Relaxed surfaces of Al2Sr3F12 (Ia-3d)

Miller indices refer to the conventional cell with roughly a = 12.6 Å. A slab's termination, or an adsorbate's site, needn't be the most stable one. Unless it was free, the lattice is the bulk crystal's, which may come from another functional.

A (100) slab (16 Al, 96 F and 24 Sr atoms), relaxed in r2SCAN with the first 52 atoms held:
136
Lattice="12.5413 0 0 0 12.5413 0 0 0 29.2007" pbc="T T F"
F 4.6 0.349 12.095
F 7.942 5.922 12.095
F 1.671 6.619 12.095
F 10.87 12.193 12.095
F 2.506 2.787 12.929
F 10.036 3.484 12.929
F 3.765 9.057 12.929
F 8.776 9.754 12.929
Sr 0 3.135 13.033
Sr 6.271 9.406 13.033
F 0.349 0.63 13.136
F 12.193 5.641 13.136
F 5.922 6.9 13.136
F 6.619 11.912 13.136
F 9.057 1.464 13.971
F 3.484 4.806 13.971
F 9.754 7.735 13.971
F 2.787 11.077 13.971
F 4.806 2.506 14.252
F 7.735 3.765 14.252
F 1.464 8.776 14.252
F 11.077 10.036 14.252
Sr 4.703 0 14.6
Sr 10.974 0 14.6
Al 3.135 3.135 14.6
Al 9.406 3.135 14.6
Sr 1.568 6.271 14.6
Sr 7.838 6.271 14.6
Al 3.135 9.406 14.6
Al 9.406 9.406 14.6
F 11.077 2.506 14.949
F 1.464 3.765 14.949
F 7.735 8.776 14.949
F 4.806 10.036 14.949
F 2.787 1.464 15.23
F 9.754 4.806 15.23
F 3.484 7.735 15.23
F 9.057 11.077 15.23
F 6.619 0.63 16.065
F 5.922 5.641 16.065
F 12.193 6.9 16.065
F 0.349 11.912 16.065
Sr 6.271 3.135 16.168
Sr 0 9.406 16.168
F 8.776 2.787 16.271
F 3.765 3.484 16.271
F 10.036 9.057 16.271
F 2.506 9.754 16.271
F 10.87 0.349 17.106
F 1.671 5.922 17.106
F 7.942 6.619 17.106
F 4.6 12.193 17.106
F 8.988 4.298 7.577
F 9.824 10.568 7.577
F 7.802 2.038 7.799
F 11.01 8.309 7.799
Al 9.301 2.775 8.392
F 10.978 3.226 8.352
Al 9.511 9.046 8.392
F 7.834 9.496 8.352
Sr 10.856 5.697 8.51
Sr 7.956 11.967 8.51
F 9.665 1.118 8.978
F 9.147 7.389 8.978
F 4.013 3.598 9.623
F 2.258 9.869 9.623
F 5.992 0.475 9.705
F 0.279 6.746 9.705
Sr 6.222 3.244 9.88
F 6.773 5.607 9.852
Sr 0.048 9.515 9.88
F 12.038 11.877 9.852
F 8.758 3.275 9.972
F 10.054 9.545 9.972
F 1.623 0.423 10.911
F 10.873 5.764 10.889
F 4.648 6.694 10.911
F 7.939 12.035 10.889
F 11.82 1.711 11.145
F 0.675 4.583 11.086
F 6.992 7.982 11.145
F 5.596 10.853 11.086
Al 12.532 0.025 11.417
Sr 3.257 4.791 11.439
Al 6.28 6.295 11.417
Sr 3.014 11.061 11.439
Al 0.031 6.23 11.455
Al 6.239 12.501 11.455
Sr 9.38 1.468 11.554
Sr 9.432 7.739 11.554
F 6.887 1.624 11.705
F 11.925 7.894 11.705
F 5.692 4.6 11.85
F 0.579 10.871 11.85
F 11.962 4.6 17.351
F 6.85 10.871 17.351
F 0.616 1.624 17.496
F 5.655 7.894 17.496
Sr 3.11 1.468 17.647
Sr 3.161 7.739 17.647
Al 6.302 6.23 17.746
Al 12.51 12.501 17.746
Al 6.262 0.025 17.783
Sr 9.527 4.791 17.761
Al 0.009 6.295 17.783
Sr 9.285 11.061 17.761
F 5.549 1.711 18.056
F 6.945 4.583 18.115
F 0.721 7.982 18.056
F 11.867 10.853 18.115
F 7.893 0.423 18.29
F 4.603 5.764 18.312
F 10.919 6.694 18.29
F 1.668 12.035 18.312
F 2.488 3.275 19.229
F 3.783 9.545 19.229
Sr 12.493 3.244 19.32
F 0.503 5.607 19.348
Sr 6.319 9.515 19.32
F 5.768 11.877 19.348
F 12.263 0.475 19.496
F 6.549 6.746 19.496
F 10.284 3.598 19.577
F 8.528 9.869 19.577
F 3.394 1.118 20.222
F 2.877 7.389 20.222
Sr 4.586 5.697 20.69
Sr 1.685 11.967 20.69
Al 3.03 2.775 20.809
F 4.707 3.226 20.849
Al 3.241 9.046 20.809
F 1.563 9.496 20.849
F 1.531 2.038 21.402
F 4.74 8.309 21.402
F 2.718 4.298 21.624
F 3.553 10.568 21.624

A (110) slab (16 Al, 96 F and 24 Sr atoms), relaxed in r2SCAN with the first 72 atoms held:
136
Lattice="10.8611 0 0 -3.6204 10.2399 0 0 0 32.9372" pbc="T T F"
F 5.031 0.71 11.935
F -3.22 9.53 11.935
F -0.683 5.094 12.134
F 2.493 5.146 12.134
Sr 0.905 3.2 12.454
Sr 0.905 7.04 12.454
F 10.059 1.339 12.627
F 2.613 8.901 12.627
F 4.747 3.896 12.826
F 7.924 6.344 12.826
F 7.924 3.87 12.87
F 4.747 6.37 12.87
F 1.53 0.965 13.363
F 0.281 9.275 13.363
Al 0 0 13.562
Al 5.431 0 13.562
Al -1.81 5.12 13.562
Al 3.62 5.12 13.562
F 6.96 0.965 13.761
F 5.711 9.275 13.761
F -0.683 3.896 14.298
F 2.493 3.87 14.254
F 2.493 6.344 14.298
F -0.683 6.37 14.254
F 4.628 1.339 14.497
F -2.818 8.901 14.497
Sr 6.336 3.2 14.671
Sr 6.336 7.04 14.671
F 4.747 5.094 14.99
F 7.924 5.146 14.99
F 10.461 0.71 15.189
F 2.21 9.53 15.189
Sr 8.146 0 15.779
Sr 0.905 5.12 15.779
F 8.043 2.419 16.369
F 4.628 7.82 16.369
F 2.21 1.506 16.568
F -0.4 8.734 16.568
Sr 4.525 0.64 16.888
Sr -2.715 9.6 16.888
F 5.711 2.87 17.061
F 6.96 7.37 17.061
F 0.281 3.215 17.26
F 2.613 4.039 17.304
F -0.802 6.201 17.304
F 1.53 7.025 17.26
F 6.841 0.796 17.797
F 5.83 9.444 17.797
Al 1.81 2.56 17.996
Al 7.241 2.56 17.996
Al 0 7.68 17.996
Al 5.431 7.68 17.996
F 7.641 4.324 18.195
F 5.031 5.916 18.195
F 1.008 1.081 18.688
F 3.34 1.905 18.732
F -1.53 8.335 18.732
F 0.802 9.159 18.688
F 8.77 2.25 18.931
F 3.901 7.99 18.931
Sr -0.905 4.48 19.105
Sr 2.715 5.76 19.105
F 1.41 3.614 19.424
F 0.4 6.626 19.424
F 6.438 2.701 19.623
F 6.233 7.539 19.623
Sr 2.715 0 20.213
Sr 6.336 5.12 20.213
F 4.02 4.41 20.803
F 8.651 5.83 20.803
F 9.734 0.026 21.002
F 2.937 10.214 21.002
F 6.854 3.773 7.62
F 5.817 6.466 7.62
F 3.11 2.248 8.088
Sr 4.429 4.366 8.105
Sr 8.243 5.874 8.105
F -1.3 7.992 8.088
F 6.357 1.26 8.383
F 8.85 2.133 8.364
F 3.822 8.107 8.364
F 6.314 8.979 8.383
Al 7.288 2.615 9.022
F 2.166 4.236 9.015
F -0.356 6.004 9.015
Al 5.383 7.624 9.022
Al 1.937 2.537 9.333
Al -0.127 7.703 9.333
F 1.461 0.809 9.382
F 0.349 9.431 9.382
F 5.72 3.284 9.805
F 8.022 4.142 9.781
F 4.649 6.098 9.781
F 6.952 6.956 9.805
Sr 9.912 0.566 10.043
F 0.337 2.818 10.05
F 1.474 7.422 10.05
Sr 2.76 9.674 10.043
F 7.666 1.547 10.467
F 5.005 8.693 10.467
F 2.731 2.405 10.889
F -0.921 7.835 10.889
Sr 6.336 5.12 11.347
Sr 2.715 0 11.457
Sr 8.135 1.932 21.258
Sr 4.536 8.308 21.258
F -1.056 3.714 21.394
F 2.866 6.526 21.394
F 4.355 1.216 21.69
F -2.545 9.024 21.69
F 1.14 1.258 21.813
F 0.67 8.982 21.813
F 7.49 4.084 22.171
F 5.181 6.155 22.171
Al 0.01 0.012 22.438
Al 9.021 5.058 22.432
Al 3.65 5.182 22.432
Al 1.8 10.228 22.438
F 2.101 4.215 22.502
F -0.291 6.025 22.502
F 6.621 1.222 23.191
F 9.691 1.21 23.219
F 2.98 9.03 23.219
F 6.051 9.018 23.191
F 4.438 3.857 23.304
F 8.233 6.383 23.304
Sr 2.821 2.098 23.521
Sr -1.011 8.142 23.521
F 4.38 0.077 23.921
F -1.328 4.202 23.9
F 3.138 6.038 23.9
F -2.57 10.163 23.921
Sr 8.146 0 24.521
Sr 0.905 5.12 24.463
F 1.731 3.089 25.276
F 0.079 7.151 25.276
